Relaxed structures from a DFT study of B on Si's site at the 90° Shockley partial in Si (Fd-3m)

They can include metastable forms and reference structures, such as a clean host or a free molecule. Learned potentials proposed many of the starting structures, and made any amorphous part.

The defect in the dipole's cell (BSi575, charge -1), relaxed in r2SCAN:
576
Lattice="18.8602 -18.9094 0.0129 21.0645 18.9094 -0.0214 0 0 15.3992" pbc="T T T"
Si 19.639 -16.15 0.017
Si 21.827 -15.347 0.018
Si 15.068 -13.004 0.013
Si 21.739 -12.99 0.013
Si 17.29 -12.205 0.016
Si 23.924 -12.158 0.012
Si 10.549 -9.868 0.016
Si 17.262 -9.839 0.012
Si 23.904 -9.817 0.008
Si 19.488 -9.052 0.012
Si 19.522 -6.691 0.012
Si 26.137 -6.695 0
Si 8.258 -5.884 0.01
Si 15.072 -5.895 0.005
Si 21.751 -5.901 0.009
Si 28.347 -5.924 0.012
Si 28.455 -3.582 0.01
Si 15.171 -3.528 0.005
Si 21.862 -3.542 0.01
Si 3.672 -2.758 0.019
Si 17.447 -2.754 0.006
Si 24.099 -2.756 0.001
Si 17.742 -0.403 0.014
Si 1.076 0.395 0.028
Si 19.983 0.399 -0.005
Si 20.261 2.749 0.007
Si 34.012 2.682 0.003
Si 7.341 2.794 0.001
Si 13.745 2.899 0.017
Si 29.335 3.426 0.046
Si 22.512 3.542 0.006
Si 36.218 3.539 0.001
Si 15.953 3.613 0.008
Si 29.362 5.823 0.022
Si 16.012 5.949 0.009
Si 22.617 5.902 0.004
Si 31.609 6.639 -0.002
Si 18.225 6.715 0.003
Si 24.863 6.676 0.007
Si 24.891 9.043 0.003
Si 18.243 9.062 0.004
Si 27.127 9.826 0.014
Si 13.836 9.872 0.008
Si 20.452 9.851 -0.001
Si 13.792 12.214 0.008
Si 20.414 12.207 -0.005
Si 27.101 12.203 0.001
Si 16.003 12.95 -0.008
Si 22.624 12.995 -0.006
Si 22.526 15.354 -0.009
Si 3.343 -0.397 0.079
Si 7.629 0.43 0.071
Si 13.351 0.616 0.263
Si 31.137 -0.694 0.609
Si 11.136 0.62 1.254
Si 33.33 -0.626 1.648
Si 11.72 -3.423 1.806
Si 10.579 2.872 1.759
Si 16.32 -16.151 1.938
Si 18.521 -15.347 1.942
Si 18.422 -12.99 1.938
Si 25.025 -12.957 1.923
Si 13.895 -12.26 1.936
Si 20.63 -12.197 1.936
Si 13.893 -9.866 1.929
Si 20.601 -9.841 1.933
Si 27.19 -9.815 1.907
Si 16.133 -9.063 1.939
Si 29.407 -9.088 1.925
Si 9.431 -9.044 1.943
Si 22.809 -9.04 1.934
Si 29.406 -6.768 1.926
Si 16.169 -6.686 1.941
Si 22.842 -6.689 1.932
Si 9.434 -6.638 1.93
Si 18.416 -5.906 1.938
Si 25.058 -5.908 1.924
Si 11.687 -5.824 1.869
Si 25.173 -3.557 1.918
Si 4.828 -3.535 1.948
Si 18.524 -3.541 1.942
Si 33.744 -2.914 1.921
Si 20.778 -2.751 1.932
Si 27.4 -2.794 1.935
Si 14.06 -2.699 1.909
Si 21.053 -0.399 1.914
Si 27.622 -0.438 1.878
Si 23.326 0.387 1.863
Si 37.697 0.397 1.908
Si 23.624 2.737 1.919
Si 4.075 2.761 1.933
Si 16.967 2.761 1.937
Si 32.734 3.371 1.921
Si 19.195 3.548 1.934
Si 25.918 3.484 1.914
Si 6.226 3.609 1.905
Si 12.713 3.737 1.921
Si 32.721 5.789 1.917
Si 19.296 5.904 1.929
Si 25.989 5.862 1.92
Si 12.734 6.045 1.93
Si 21.521 6.698 1.929
Si 8.343 6.772 1.862
Si 14.945 6.761 1.929
Si 28.266 9.025 1.938
Si 14.941 9.094 1.931
Si 21.552 9.058 1.927
Si 23.778 9.845 1.926
Si 17.147 9.854 1.928
Si 17.107 12.195 1.923
Si 23.75 12.211 1.923
Si 19.299 12.991 1.92
Si 25.975 13.007 1.926
Si 19.181 15.34 1.898
Si 21.373 16.14 1.908
Si 21.071 18.501 1.922
Si 31.6 -6.002 2.009
Si 31.559 -3.679 2.012
Si 7.053 -2.706 1.956
Si 14.532 -0.37 2.01
Si 4.475 0.413 2
Si 16.75 0.405 1.962
Si 30.391 2.611 2.018
Si 28.251 6.624 1.96
Si 6.789 -0.339 2.106
Si 29.833 0.291 2.286
Si 11.234 -0.339 3.463
Si 34.241 0.323 3.665
Si 9.468 3.686 3.695
Si 26.092 -9.067 3.839
Si 12.776 -9.035 3.846
Si 26.099 -6.74 3.85
Si 12.793 -6.633 3.825
Si 21.867 -3.549 3.849
Si 24.099 -2.762 3.841
Si 10.658 -2.647 3.754
Si 24.305 -0.407 3.822
Si 36.556 -0.421 3.781
Si 1.095 0.402 3.843
Si 26.524 0.362 3.77
Si 33.983 2.691 3.823
Si 13.685 2.788 3.828
Si 22.527 3.538 3.846
Si 36.206 3.525 3.833
Si 22.628 5.903 3.848
Si 9.451 6.011 3.764
Si 24.877 6.68 3.844
Si 18.232 9.042 3.849
Si 24.908 9.057 3.846
Si 20.406 12.197 3.846
Si 27.143 12.25 3.847
Si 22.614 12.985 3.845
Si 22.504 15.342 3.835
Si 18.097 16.142 3.836
Si 19.644 -16.148 3.867
Si 21.83 -15.343 3.87
Si 15.063 -13.016 3.857
Si 21.734 -12.992 3.862
Si 17.286 -12.216 3.86
Si 23.926 -12.193 3.858
Si 10.547 -9.878 3.862
Si 17.264 -9.85 3.858
Si 23.893 -9.85 3.856
Si 19.49 -9.06 3.858
Si 19.526 -6.699 3.857
Si 28.315 -6.041 3.851
Si 15.056 -5.869 3.864
Si 21.752 -5.904 3.856
Si 8.32 -5.805 3.864
Si 28.34 -3.734 3.861
Si 34.807 -3.615 3.878
Si 15.132 -3.491 3.871
Si 8.306 -3.389 3.855
Si 3.643 -2.768 3.861
Si 17.428 -2.74 3.869
Si 3.329 -0.406 3.869
Si 17.727 -0.389 3.923
Si 13.432 0.43 3.901
Si 20.001 0.397 3.873
Si 20.274 2.749 3.856
Si 26.99 2.689 3.874
Si 7.295 2.894 3.856
Si 15.9 3.565 3.855
Si 29.359 5.803 3.909
Si 15.987 5.92 3.855
Si 31.609 6.624 3.851
Si 18.206 6.692 3.852
Si 11.642 6.779 3.852
Si 11.637 9.099 3.858
Si 13.854 9.826 3.877
Si 20.44 9.841 3.851
Si 27.149 9.856 3.855
Si 13.835 12.147 3.906
Si 16.016 12.954 3.863
Si 30.478 -2.881 3.993
Si 29.331 3.398 3.968
Si 7.702 0.603 4.123
Si 29.916 -0.635 4.512
Si 9.906 0.609 5.124
Si 27.706 -0.619 5.518
Si 10.446 2.854 5.628
Si 11.71 -3.434 5.739
Si 33.414 -0.437 5.709
Si 37.689 0.39 5.701
Si 8.357 6.751 5.715
Si 21.095 18.508 5.741
Si 16.296 -16.159 5.785
Si 18.504 -15.359 5.791
Si 18.412 -12.999 5.789
Si 25.023 -12.943 5.796
Si 13.939 -12.212 5.782
Si 20.621 -12.208 5.788
Si 20.589 -9.851 5.786
Si 13.915 -9.834 5.77
Si 27.196 -9.826 5.761
Si 9.429 -9.053 5.788
Si 22.798 -9.059 5.781
Si 29.401 -9.061 5.796
Si 16.151 -9.049 5.781
Si 16.184 -6.68 5.778
Si 22.823 -6.712 5.783
Si 29.398 -6.739 5.804
Si 9.433 -6.649 5.785
Si 31.603 -5.998 5.844
Si 18.43 -5.904 5.781
Si 25.035 -5.943 5.777
Si 11.68 -5.833 5.763
Si 4.807 -3.552 5.78
Si 25.103 -3.607 5.779
Si 18.545 -3.544 5.78
Si 27.314 -2.901 5.771
Si 20.801 -2.752 5.78
Si 33.7 -2.8 5.785
Si 7.019 -2.71 5.771
Si 14.02 -2.693 5.818
Si 21.074 -0.401 5.791
Si 4.313 0.406 5.821
Si 16.591 0.415 5.846
Si 23.315 0.398 5.772
Si 23.605 2.749 5.78
Si 4.077 2.772 5.782
Si 16.952 2.761 5.785
Si 19.19 3.542 5.777
Si 25.881 3.519 5.78
Si 32.857 3.496 5.783
Si 6.235 3.63 5.8
Si 12.658 3.589 5.755
Si 12.702 5.935 5.763
Si 19.292 5.902 5.778
Si 25.975 5.886 5.779
Si 32.783 5.871 5.773
Si 28.234 6.649 5.807
Si 14.914 6.704 5.786
Si 21.522 6.689 5.774
Si 14.932 9.043 5.801
Si 28.259 9.039 5.786
Si 21.55 9.051 5.774
Si 17.142 9.818 5.778
Si 23.777 9.833 5.772
Si 17.115 12.159 5.774
Si 23.744 12.199 5.768
Si 19.3 12.988 5.772
Si 25.966 12.992 5.77
Si 19.205 15.345 5.766
Si 21.394 16.145 5.766
Si 31.573 -3.677 5.897
Si 6.523 -0.374 5.883
Si 14.268 -0.33 5.947
Si 30.635 2.663 5.886
Si 31.228 0.354 6.169
Si 9.813 -0.371 7.31
Si 26.793 0.322 7.541
Si 10.406 -2.681 7.596
Si 24.467 -0.413 7.641
Si 34.513 0.363 7.6
Si 9.464 3.679 7.588
Si 9.442 6.002 7.643
Si 19.638 -16.151 7.718
Si 21.826 -15.348 7.719
Si 15.07 -13 7.714
Si 21.738 -12.99 7.714
Si 17.292 -12.203 7.716
Si 23.923 -12.16 7.713
Si 10.549 -9.871 7.716
Si 17.264 -9.837 7.712
Si 23.902 -9.818 7.709
Si 12.785 -9.055 7.697
Si 19.49 -9.051 7.712
Si 26.109 -9.035 7.687
Si 12.815 -6.668 7.674
Si 19.525 -6.689 7.712
Si 26.135 -6.696 7.703
Si 8.257 -5.885 7.709
Si 15.072 -5.895 7.705
Si 21.754 -5.9 7.71
Si 28.348 -5.931 7.73
Si 28.396 -3.586 7.738
Si 34.797 -3.634 7.691
Si 8.181 -3.51 7.697
Si 15.173 -3.528 7.703
Si 21.872 -3.541 7.713
Si 3.667 -2.759 7.722
Si 17.449 -2.753 7.703
Si 24.114 -2.756 7.711
Si 17.743 -0.402 7.713
Si 36.721 -0.414 7.662
Si 1.074 0.394 7.73
Si 19.984 0.399 7.695
Si 20.262 2.749 7.706
Si 27.03 2.684 7.668
Si 34.014 2.697 7.713
Si 7.34 2.792 7.701
Si 13.744 2.9 7.718
Si 22.513 3.542 7.705
Si 36.222 3.544 7.704
Si 15.952 3.617 7.71
Si 29.365 5.814 7.723
Si 22.617 5.901 7.703
Si 16.01 5.955 7.716
Si 31.61 6.635 7.699
Si 11.646 6.747 7.684
Si 18.224 6.715 7.705
Si 24.863 6.675 7.705
Si 24.891 9.043 7.702
Si 11.643 9.069 7.694
Si 18.242 9.061 7.709
Si 13.847 9.836 7.729
Si 27.128 9.824 7.712
Si 20.451 9.852 7.7
Si 20.414 12.208 7.699
Si 27.1 12.201 7.7
Si 16.017 12.941 7.69
Si 22.623 12.995 7.696
Si 22.519 15.354 7.698
Si 18.094 16.131 7.692
Si 3.341 -0.398 7.781
Si 7.628 0.429 7.771
Si 29.34 3.413 7.751
Si 13.82 12.168 7.765
Si 30.61 -2.871 7.89
Si 13.35 0.617 7.963
Si 31.139 -0.623 8.358
Si 11.136 0.62 8.955
Si 33.341 -0.62 9.36
Si 11.72 -3.423 9.505
Si 10.579 2.872 9.46
Si 16.32 -16.151 9.642
Si 18.521 -15.347 9.644
Si 18.423 -12.989 9.638
Si 25.026 -12.956 9.623
Si 13.895 -12.259 9.637
Si 20.63 -12.197 9.637
Si 13.893 -9.865 9.629
Si 20.601 -9.84 9.633
Si 27.191 -9.814 9.609
Si 16.133 -9.063 9.639
Si 29.408 -9.085 9.631
Si 9.431 -9.044 9.641
Si 22.81 -9.039 9.636
Si 29.408 -6.765 9.645
Si 16.169 -6.685 9.64
Si 22.843 -6.688 9.634
Si 9.434 -6.638 9.629
Si 18.417 -5.905 9.637
Si 25.06 -5.906 9.63
Si 11.687 -5.824 9.568
Si 25.177 -3.555 9.642
Si 4.828 -3.535 9.648
Si 18.525 -3.541 9.64
Si 33.74 -2.912 9.641
Si 20.778 -2.751 9.63
Si 14.06 -2.699 9.607
Si 21.055 -0.399 9.613
Si 27.629 -0.436 9.588
Si 23.329 0.387 9.565
Si 37.698 0.397 9.618
Si 23.624 2.737 9.618
Si 4.075 2.762 9.633
Si 16.967 2.761 9.637
Si 32.732 3.372 9.634
Si 19.195 3.548 9.633
Si 25.919 3.484 9.615
Si 6.226 3.61 9.605
Si 12.713 3.737 9.623
Si 32.72 5.79 9.621
Si 19.296 5.904 9.63
Si 25.989 5.862 9.62
Si 12.734 6.046 9.634
Si 21.521 6.698 9.628
Si 8.344 6.773 9.563
Si 14.944 6.763 9.643
Si 28.266 9.025 9.636
Si 21.552 9.058 9.627
Si 23.778 9.845 9.625
Si 17.147 9.855 9.633
Si 17.106 12.197 9.635
Si 23.75 12.211 9.624
Si 19.298 12.991 9.626
Si 25.975 13.007 9.625
Si 19.177 15.341 9.633
Si 21.371 16.14 9.624
Si 21.071 18.501 9.628
Si 31.603 -5.998 9.735
Si 27.406 -2.793 9.688
Si 7.053 -2.706 9.656
Si 14.532 -0.37 9.709
Si 4.475 0.414 9.7
Si 16.75 0.406 9.661
Si 30.388 2.616 9.74
Si 28.252 6.624 9.657
Si 14.94 9.097 9.665
Si 6.789 -0.338 9.806
Si 31.56 -3.676 9.867
Si 29.828 0.297 10.047
Si 11.235 -0.339 11.162
Si 34.229 0.311 11.392
Si 9.469 3.69 11.396
Si 26.095 -9.063 11.542
Si 12.776 -9.033 11.546
Si 12.793 -6.632 11.524
Si 10.659 -2.647 11.453
Si 24.308 -0.406 11.526
Si 36.548 -0.421 11.487
Si 1.098 0.403 11.545
Si 26.53 0.36 11.481
Si 33.981 2.683 11.533
Si 13.686 2.787 11.528
Si 22.527 3.539 11.544
Si 36.202 3.523 11.536
Si 22.629 5.903 11.547
Si 9.453 6.016 11.466
Si 24.877 6.681 11.543
Si 24.909 9.058 11.545
Si 20.405 12.197 11.55
Si 27.144 12.251 11.546
Si 22.613 12.985 11.546
Si 22.509 15.342 11.541
Si 19.646 -16.146 11.568
Si 21.832 -15.341 11.57
Si 15.061 -13.018 11.557
Si 21.736 -12.99 11.563
Si 17.285 -12.217 11.561
Si 23.928 -12.191 11.558
Si 10.547 -9.874 11.562
Si 17.263 -9.851 11.558
Si 23.896 -9.848 11.557
Si 19.488 -9.06 11.558
Si 19.524 -6.699 11.556
Si 26.103 -6.737 11.553
Si 28.316 -6.031 11.569
Si 15.056 -5.869 11.563
Si 21.749 -5.904 11.556
Si 8.321 -5.805 11.563
Si 28.41 -3.727 11.597
Si 34.747 -3.604 11.634
Si 15.131 -3.491 11.569
Si 21.859 -3.549 11.552
Si 8.308 -3.388 11.553
Si 3.647 -2.767 11.564
Si 24.087 -2.761 11.55
Si 17.426 -2.74 11.566
Si 3.331 -0.405 11.57
Si 17.727 -0.39 11.621
Si 13.432 0.429 11.601
Si 20.001 0.397 11.572
Si 20.274 2.749 11.555
Si 26.989 2.691 11.577
Si 7.296 2.896 11.556
Si 15.902 3.562 11.557
Si 29.356 5.815 11.612
Si 15.99 5.915 11.561
Si 31.608 6.63 11.553
Si 18.207 6.693 11.553
Si 11.644 6.785 11.555
Si 18.232 9.044 11.553
Si 11.641 9.105 11.565
Si 20.441 9.84 11.552
Si 13.843 9.869 11.6
Si 27.149 9.857 11.553
Si 15.999 12.966 11.563
Si 18.054 16.139 11.56
Si 29.325 3.416 11.677
Si 13.805 12.201 11.669
Si 7.703 0.605 11.823
Si 30.589 -2.973 11.955
Si 29.94 -0.691 12.252
Si 9.907 0.611 12.824
Si 27.713 -0.636 13.222
Si 10.446 2.855 13.328
Si 11.71 -3.433 13.439
Si 33.372 -0.499 13.409
Si 37.688 0.391 13.401
Si 8.366 6.769 13.415
Si 21.094 18.509 13.44
Si 16.298 -16.16 13.484
Si 18.505 -15.359 13.49
Si 18.412 -13 13.489
Si 25.032 -12.933 13.496
Si 13.939 -12.209 13.482
Si 20.621 -12.208 13.488
Si 20.588 -9.852 13.486
Si 13.915 -9.833 13.469
Si 27.216 -9.802 13.461
Si 22.796 -9.06 13.48
Si 9.429 -9.05 13.488
Si 16.151 -9.048 13.481
Si 29.423 -9.018 13.496
Si 16.183 -6.68 13.478
Si 22.82 -6.714 13.482
Si 29.458 -6.688 13.503
Si 9.433 -6.647 13.485
Si 18.428 -5.904 13.481
Si 25.03 -5.946 13.476
Si 11.681 -5.832 13.463
Si 4.813 -3.552 13.479
Si 25.099 -3.612 13.479
Si 18.538 -3.545 13.479
Si 27.31 -2.916 13.474
Si 33.442 -2.901 13.496
Si 20.791 -2.751 13.479
Si 7.023 -2.708 13.47
Si 14.02 -2.693 13.518
Si 21.07 -0.401 13.49
Si 4.317 0.41 13.521
Si 16.592 0.411 13.545
Si 23.311 0.401 13.471
Si 4.082 2.777 13.482
Si 16.955 2.755 13.485
Si 23.603 2.751 13.48
Si 19.191 3.541 13.476
Si 25.878 3.522 13.48
Si 32.854 3.502 13.484
Si 6.239 3.638 13.5
Si 12.659 3.589 13.454
Si 12.703 5.935 13.463
Si 19.294 5.901 13.477
Si 25.973 5.889 13.479
Si 32.784 5.876 13.473
Si 14.913 6.708 13.485
Si 21.523 6.689 13.473
Si 28.23 6.659 13.508
Si 14.928 9.049 13.5
Si 21.552 9.05 13.473
Si 28.258 9.046 13.486
Si 17.138 9.826 13.477
Si 23.779 9.833 13.472
Si 17.104 12.168 13.473
Si 23.746 12.199 13.468
Si 19.292 12.989 13.471
Si 25.968 12.992 13.469
Si 19.2 15.346 13.465
Si 21.39 16.146 13.465
Si 31.596 -5.717 13.552
B 31.578 -3.677 13.599
Si 6.525 -0.373 13.582
Si 14.268 -0.331 13.646
Si 30.631 2.677 13.586
Si 31.221 0.377 13.874
Si 9.814 -0.371 15.009
Si 26.788 0.32 15.231
Si 34.748 -3.628 15.34
Si 30.719 -2.96 15.333
Si 10.407 -2.68 15.296
Si 24.462 -0.413 15.338
Si 34.496 0.341 15.277
Si 9.465 3.682 15.287
Si 9.444 6.005 15.34
Si 12.785 -9.054 15.396
Si 26.111 -9.032 15.384
Si 12.815 -6.667 15.374
Si 8.183 -3.51 15.398
Si 36.711 -0.416 15.355
Si 27.028 2.684 15.365
Si 11.647 6.751 15.381
Si 11.645 9.073 15.387
Si 18.057 16.129 15.369
